Relaxed structures from a DFT study of interstitial H in amorphous In-Ga-Zn oxide (In:Ga:Zn = 1:1:2)

They can include metastable forms and reference structures, such as a clean host or a free molecule. Learned potentials proposed many of the starting structures, and made any amorphous part.

A periodic cell (Ga18HIn18O90Zn36, charge -1), relaxed in HSE06:
163
Lattice="12.9094 0 0 0 12.9094 0 0 0 12.9094" pbc="T T T"
Ga 9.505 0.136 0.062
O 6.051 6.068 0.125
O 7.459 8.9 0.12
Ga 7.57 2.748 0.158
Ga 9.237 8.377 0.242
O 6.415 1.361 0.331
O 4.285 3.62 0.285
O 2.792 10.403 0.328
O 0.372 4.815 0.5
In 11.12 5.526 0.505
O 2.627 7.211 0.492
Zn 3.915 11.911 0.469
O 9.29 6.601 0.634
Ga 3.582 8.797 0.626
O 0.779 0.195 0.806
O 5.834 11.66 0.804
Ga 12.03 8.865 0.961
O 3.576 0.796 1.212
Zn 7.62 5.888 1.157
Zn 12.342 11.837 1.258
Zn 6.357 9.87 1.393
In 0.924 6.678 1.533
O 10.294 9.161 1.54
O 10.934 3.725 1.617
O 9.112 12.259 1.645
O 7.641 3.886 1.662
Zn 5.263 1.457 1.946
Ga 1.918 0.87 2.031
In 3.198 4.065 1.991
O 4.787 8.86 1.985
O 0.514 8.645 2.102
Zn 7.235 12.33 2.089
O 1.609 2.671 2.243
In 12.868 3.941 2.465
O 11.972 6.181 2.479
Zn 9.396 3.953 2.644
Zn 6.12 4.439 2.946
O 1.75 5.309 2.917
O 7.414 10.476 2.948
O 4.476 5.518 2.971
O 7.01 6.422 2.971
In 9.538 10.526 2.974
O 11.869 11.033 2.999
O 4.592 2.9 3.07
O 6.596 0.83 3.192
In 5.152 7.418 3.393
O 2.046 12.872 3.605
O 12.049 1.163 3.839
Zn 8.505 7.194 3.793
Zn 0.125 9.47 3.77
O 9.47 5.497 4.069
O 9.119 2.663 4.193
O 9.421 8.741 4.328
Ga 11.549 12.341 4.281
Ga 7.505 1.775 4.411
Zn 2.98 5.619 4.409
O 12.26 4.196 4.484
In 11.582 6.231 4.508
O 9.795 11.96 4.505
Zn 6.485 10.268 4.634
Zn 2.996 11.528 4.636
O 6.57 3.458 4.722
Zn 0.926 0.924 4.771
O 1.619 10.116 4.792
In 11.104 2.613 4.946
Ga 4.654 2.958 4.928
O 4.941 11.452 4.933
O 3.51 7.333 5.03
O 6.056 8.415 4.952
Zn 8.27 4.366 5.124
O 12.821 7.947 5.153
O 3.366 4.112 5.474
Zn 1.895 8.294 5.604
Ga 5.55 0.026 5.823
O 7.331 0.621 5.831
O 4.539 1.499 5.933
O 12.506 12.295 5.853
Ga 9.005 9.03 6.103
Zn 8.797 12.264 6.099
O 7.833 10.489 6.183
O 1.217 1.951 6.251
Zn 0.879 10.93 6.423
O 11.039 6.363 6.535
In 4.885 8.047 6.604
Zn 2.06 3.56 6.713
O 2.609 11.949 6.698
O 8.245 7.506 6.841
O 10.735 2.112 6.855
O 8.88 4.381 6.902
O 3.118 9.226 7.009
O 10.507 9.31 7.134
Ga 9.393 6.125 7.235
Zn 11.547 0.363 7.312
In 12.111 7.98 7.381
Zn 1.878 0.681 7.513
Ga 3.933 10.923 7.549
O 5.408 12.236 7.588
O 1.121 7.231 7.726
O 9.786 12.556 7.728
O 5.77 6.597 7.855
Zn 6.907 10.869 7.914
Ga 9.764 3.182 7.976
O 5.43 9.643 7.956
O 0.368 10.05 8.078
O 3.216 4.963 8.285
Zn 10.184 10.645 8.426
O 0.111 0.56 8.549
O 1.216 3.577 8.512
Zn 5.187 0.953 8.669
Zn 1.322 5.579 8.75
Zn 7.432 7.253 8.727
In 1.961 8.876 8.789
O 3.139 0.911 9.016
Ga 4.481 6.021 8.967
O 5.187 2.847 9.07
O 11.093 3.878 9.084
O 9.061 6.106 9.055
Zn 12.794 2.413 9.199
O 8.338 10.895 9.156
Zn 0.043 11.647 9.337
O 8.772 2.507 9.367
O 11.764 6.986 9.435
O 3.656 7.687 9.424
O 3.33 10.803 9.39
In 3.19 3.179 9.473
In 8.836 0.12 9.625
Ga 10.65 5.603 9.846
O 6.788 0.708 9.93
Zn 6.906 2.753 9.911
O 11.199 11.257 9.874
In 4.939 9.356 10.04
O 6.857 8.239 10.26
Ga 2.926 12.458 10.262
H 10.397 0.899 10.355
O 1.261 5.75 10.742
O 4.423 5.444 10.756
O 1.429 8.666 10.842
O 6.034 10.828 10.918
O 1.226 12.077 10.91
In 10.385 2.767 11.025
Zn 12.842 7.355 10.978
In 7.939 10.037 11.029
O 12.485 2.393 11.182
O 2.361 2.786 11.291
In 2.892 6.951 11.336
O 10.538 4.817 11.512
O 4.089 0.088 11.588
O 6.88 3.696 11.632
O 9.768 9.276 11.642
Zn 11.023 10.79 11.664
O 8.45 12.19 11.676
Zn 0.891 3.969 11.752
In 6.277 12.694 11.795
O 4.451 8.417 11.912
Zn 0.041 0.664 11.979
Zn 6.276 7.631 12.038
Zn 1.346 10.33 11.955
Ga 5.373 4.654 12.129
Zn 3.584 1.877 12.433
O 9.193 1.974 12.618
O 11.244 12.613 12.627
O 12.151 7.348 12.803
O 12.52 10.295 12.851

A periodic cell (Ga18HIn18O90Zn36, charge -1), relaxed in r2SCAN:
163
Lattice="12.9094 0 0 0 12.9094 0 0 0 12.9094" pbc="T T T"
Ga 9.506 0.123 0.075
O 6.044 6.036 0.108
O 7.453 8.892 0.083
Ga 7.556 2.74 0.159
O 6.404 1.348 0.309
O 4.339 3.582 0.292
Ga 9.244 8.397 0.254
O 2.793 10.412 0.319
O 0.373 4.833 0.535
O 2.646 7.203 0.52
Zn 3.949 11.895 0.452
In 11.116 5.603 0.576
Ga 3.584 8.804 0.626
O 9.267 6.642 0.727
O 5.868 11.637 0.748
O 0.81 0.179 0.799
Ga 12.048 8.912 0.968
O 3.603 0.762 1.225
Zn 7.604 5.865 1.159
Zn 12.325 11.878 1.245
Zn 6.369 9.854 1.377
O 10.307 9.201 1.534
O 10.921 3.727 1.571
In 0.932 6.704 1.575
O 9.105 12.236 1.641
O 7.632 3.869 1.667
Zn 5.273 1.468 1.947
Ga 1.938 0.861 2.038
In 3.191 4.07 1.972
O 4.791 8.881 1.984
O 0.537 8.704 2.112
Zn 7.223 12.317 2.07
O 1.611 2.663 2.218
In 12.849 3.908 2.489
O 11.959 6.238 2.495
Zn 9.404 3.91 2.652
O 1.729 5.297 2.944
O 7.396 10.469 2.948
Zn 6.113 4.429 2.957
O 4.46 5.505 2.967
O 6.989 6.404 2.968
In 9.537 10.524 2.993
O 11.871 11.099 2.99
O 4.575 2.884 3.079
O 6.603 0.819 3.178
In 5.135 7.413 3.385
O 2.02 0.011 3.645
Zn 8.506 7.169 3.753
Zn 0.1 9.536 3.775
O 12.017 1.274 3.907
O 9.459 5.474 4.045
O 9.127 2.638 4.195
O 9.429 8.708 4.307
Ga 11.536 12.424 4.273
Ga 7.516 1.757 4.411
Zn 2.958 5.607 4.42
O 12.246 4.232 4.497
In 11.557 6.268 4.518
O 9.783 11.995 4.476
Zn 6.441 10.266 4.621
O 6.569 3.445 4.728
Zn 2.961 11.581 4.674
Zn 0.904 1.014 4.792
O 1.591 10.17 4.804
Ga 4.646 2.949 4.94
O 3.469 7.342 5.007
O 6.034 8.412 4.953
O 4.903 11.443 4.987
In 11.065 2.71 5.117
Zn 8.263 4.352 5.141
O 12.819 7.998 5.155
O 3.387 4.128 5.502
Zn 1.871 8.333 5.565
O 7.318 0.603 5.836
O 12.502 12.324 5.848
Ga 5.536 0.028 5.857
O 4.521 1.502 5.972
Ga 8.964 8.967 6.083
Zn 8.758 12.211 6.057
O 7.799 10.441 6.154
O 1.225 2.023 6.285
O 11.057 6.374 6.546
Zn 0.838 10.947 6.454
In 4.834 8.033 6.595
O 2.573 11.97 6.726
Zn 2.097 3.612 6.793
O 9.117 4.279 6.813
O 8.229 7.416 6.788
O 10.763 2.099 7.005
O 3.059 9.232 7.005
O 10.483 9.275 7.092
Ga 9.41 6.042 7.223
Zn 11.508 0.326 7.318
In 12.102 7.983 7.396
Zn 1.817 0.705 7.531
Ga 3.909 10.926 7.538
O 5.402 12.236 7.631
O 9.78 12.432 7.645
O 5.727 6.559 7.83
O 1.1 7.223 7.776
O 5.397 9.632 7.931
Zn 6.893 10.838 7.898
O 0.291 10.097 8.139
Ga 9.683 3.038 8.208
O 3.155 4.917 8.279
Zn 10.227 10.582 8.382
O 0.067 0.585 8.569
O 1.123 3.578 8.58
Zn 5.178 0.951 8.697
H 8.045 3.224 8.725
Zn 7.398 7.23 8.671
Zn 1.253 5.564 8.777
In 1.927 8.898 8.81
Ga 4.436 5.983 8.949
O 3.096 0.897 9.021
O 9.01 6.118 9.036
Zn 12.584 2.459 9.142
O 11.018 3.989 9.137
O 8.35 10.75 9.111
O 5.105 2.8 9.199
O 3.629 7.663 9.415
O 3.297 10.783 9.392
Zn 12.853 11.705 9.367
In 3.09 3.127 9.518
O 11.713 7.072 9.473
In 8.93 12.815 9.613
O 9.878 1.733 9.682
Zn 6.92 2.777 9.849
O 6.91 0.765 9.885
Ga 10.598 5.677 9.867
O 11.008 11.471 9.885
In 4.919 9.342 10.025
O 6.824 8.195 10.234
Ga 2.901 12.442 10.258
O 4.395 5.415 10.747
O 1.23 5.75 10.772
O 6.051 10.854 10.823
O 1.421 8.673 10.873
O 1.189 12.079 10.912
Zn 12.826 7.367 10.998
In 7.925 9.969 11.012
O 12.527 2.413 11.219
In 10.511 2.885 11.305
In 2.883 6.944 11.347
O 2.334 2.748 11.381
O 4.098 0.072 11.568
O 6.922 3.681 11.594
O 10.504 4.95 11.578
O 9.794 9.264 11.632
Zn 10.993 10.822 11.66
O 8.493 12.15 11.661
In 6.306 12.707 11.736
Zn 0.902 3.982 11.798
O 4.458 8.416 11.912
Zn 0.128 0.687 11.967
Zn 6.271 7.587 12.014
Zn 1.341 10.341 11.963
Ga 5.386 4.617 12.088
Zn 3.621 1.85 12.447
O 11.256 12.68 12.588
O 9.199 1.963 12.682
O 12.169 7.388 12.827
O 12.499 10.339 12.825

A periodic cell (Ga18HIn18O90Zn36, charge -1), relaxed in HSE06:
163
Lattice="12.9094 0 0 0 12.9094 0 0 0 12.9094" pbc="T T T"
Ga 9.501 0.129 0.074
Ga 7.556 2.743 0.149
O 6.068 6.043 0.101
O 7.454 8.894 0.086
O 6.396 1.359 0.286
O 4.325 3.61 0.294
Ga 9.239 8.398 0.251
O 2.798 10.418 0.327
O 0.373 4.843 0.53
O 2.628 7.225 0.505
Zn 3.95 11.91 0.451
In 11.121 5.598 0.573
Ga 3.582 8.81 0.627
O 9.281 6.644 0.713
O 5.868 11.647 0.75
O 0.791 0.197 0.819
Ga 12.039 8.905 0.967
O 3.592 0.779 1.218
Zn 7.616 5.872 1.16
Zn 12.323 11.873 1.25
Zn 6.363 9.86 1.376
O 10.299 9.199 1.533
O 10.937 3.739 1.581
In 0.933 6.7 1.566
O 9.107 12.23 1.634
O 7.64 3.873 1.655
Zn 5.271 1.476 1.937
Ga 1.935 0.875 2.041
In 3.201 4.069 1.985
O 4.794 8.862 1.979
O 0.52 8.682 2.11
Zn 7.228 12.315 2.075
O 1.612 2.678 2.221
In 12.86 3.93 2.48
O 11.976 6.217 2.504
Zn 9.408 3.9 2.647
O 1.746 5.305 2.926
O 7.396 10.47 2.945
Zn 6.123 4.439 2.959
O 4.469 5.515 2.971
O 6.995 6.412 2.97
In 9.527 10.517 2.986
O 11.87 11.082 2.994
O 6.626 0.85 3.144
O 4.583 2.897 3.08
In 5.144 7.414 3.388
O 2.03 0.013 3.637
Zn 8.523 7.154 3.766
Zn 0.106 9.513 3.775
O 12.002 1.237 3.913
O 9.472 5.467 4.05
O 9.128 2.638 4.197
O 9.413 8.717 4.31
Ga 11.531 12.391 4.281
Ga 7.509 1.764 4.405
Zn 2.972 5.612 4.415
O 12.245 4.206 4.488
In 11.574 6.238 4.523
O 9.782 11.964 4.475
Zn 6.446 10.261 4.623
O 6.575 3.451 4.724
Zn 2.962 11.57 4.665
Zn 0.89 0.985 4.788
O 1.588 10.157 4.808
Ga 4.654 2.961 4.94
O 3.471 7.342 5.019
O 6.01 8.416 4.957
O 4.913 11.46 4.952
In 11.068 2.682 5.089
Zn 8.281 4.342 5.153
O 12.819 7.969 5.159
O 3.386 4.129 5.499
Zn 1.872 8.327 5.574
O 7.314 0.59 5.806
Ga 5.531 0.025 5.851
O 12.49 12.309 5.855
O 4.547 1.513 5.962
Ga 8.976 8.965 6.088
Zn 8.757 12.207 6.052
O 7.806 10.432 6.164
O 1.238 1.995 6.273
O 11.051 6.367 6.539
Zn 0.842 10.944 6.457
In 4.826 8.041 6.598
O 2.58 11.961 6.724
Zn 2.083 3.595 6.766
O 9.088 4.291 6.84
O 8.239 7.418 6.793
O 10.742 2.104 6.975
O 3.059 9.23 7.019
O 10.487 9.258 7.114
Ga 9.41 6.045 7.233
Zn 11.496 0.336 7.321
In 12.095 7.959 7.398
Zn 1.813 0.69 7.536
Ga 3.902 10.925 7.556
O 5.396 12.231 7.616
O 9.767 12.434 7.651
O 5.71 6.582 7.837
O 1.088 7.229 7.788
O 5.385 9.635 7.94
Zn 6.888 10.828 7.894
O 0.309 10.099 8.144
Ga 9.687 3.037 8.201
O 3.166 4.922 8.303
Zn 10.21 10.585 8.388
O 0.059 0.582 8.567
O 1.141 3.573 8.559
Zn 5.178 0.945 8.695
H 8.049 3.222 8.725
Zn 7.394 7.223 8.678
Zn 1.274 5.563 8.785
In 1.921 8.895 8.811
O 3.094 0.891 9.024
Ga 4.432 6.002 8.964
O 9.014 6.123 9.043
O 11.015 3.98 9.14
O 8.337 10.765 9.123
Zn 12.609 2.459 9.153
O 5.098 2.798 9.184
O 3.622 7.68 9.425
O 3.306 10.79 9.402
Zn 12.858 11.702 9.371
In 3.096 3.122 9.5
O 11.708 7.054 9.478
In 8.917 12.82 9.613
O 9.866 1.73 9.679
Zn 6.907 2.777 9.848
O 6.901 0.758 9.887
Ga 10.594 5.665 9.874
O 11.017 11.461 9.884
In 4.92 9.349 10.03
O 6.82 8.209 10.232
Ga 2.903 12.445 10.266
O 4.416 5.461 10.762
O 1.245 5.761 10.773
O 6.051 10.848 10.843
O 1.416 8.678 10.867
O 1.196 12.08 10.917
Zn 12.829 7.364 10.998
In 7.918 9.972 11.012
O 12.522 2.411 11.221
In 10.511 2.877 11.289
In 2.883 6.961 11.346
O 2.353 2.772 11.36
O 4.102 0.078 11.566
O 6.908 3.682 11.595
O 10.511 4.93 11.58
O 9.775 9.276 11.636
Zn 10.987 10.823 11.661
O 8.49 12.164 11.656
In 6.306 12.706 11.736
Zn 0.914 3.99 11.796
O 4.451 8.43 11.912
Zn 0.11 0.681 11.982
Zn 6.261 7.603 12.016
Zn 1.34 10.34 11.973
Ga 5.386 4.633 12.097
Zn 3.629 1.868 12.439
O 11.246 12.675 12.594
O 9.202 1.969 12.675
O 12.158 7.383 12.828
O 12.493 10.332 12.832
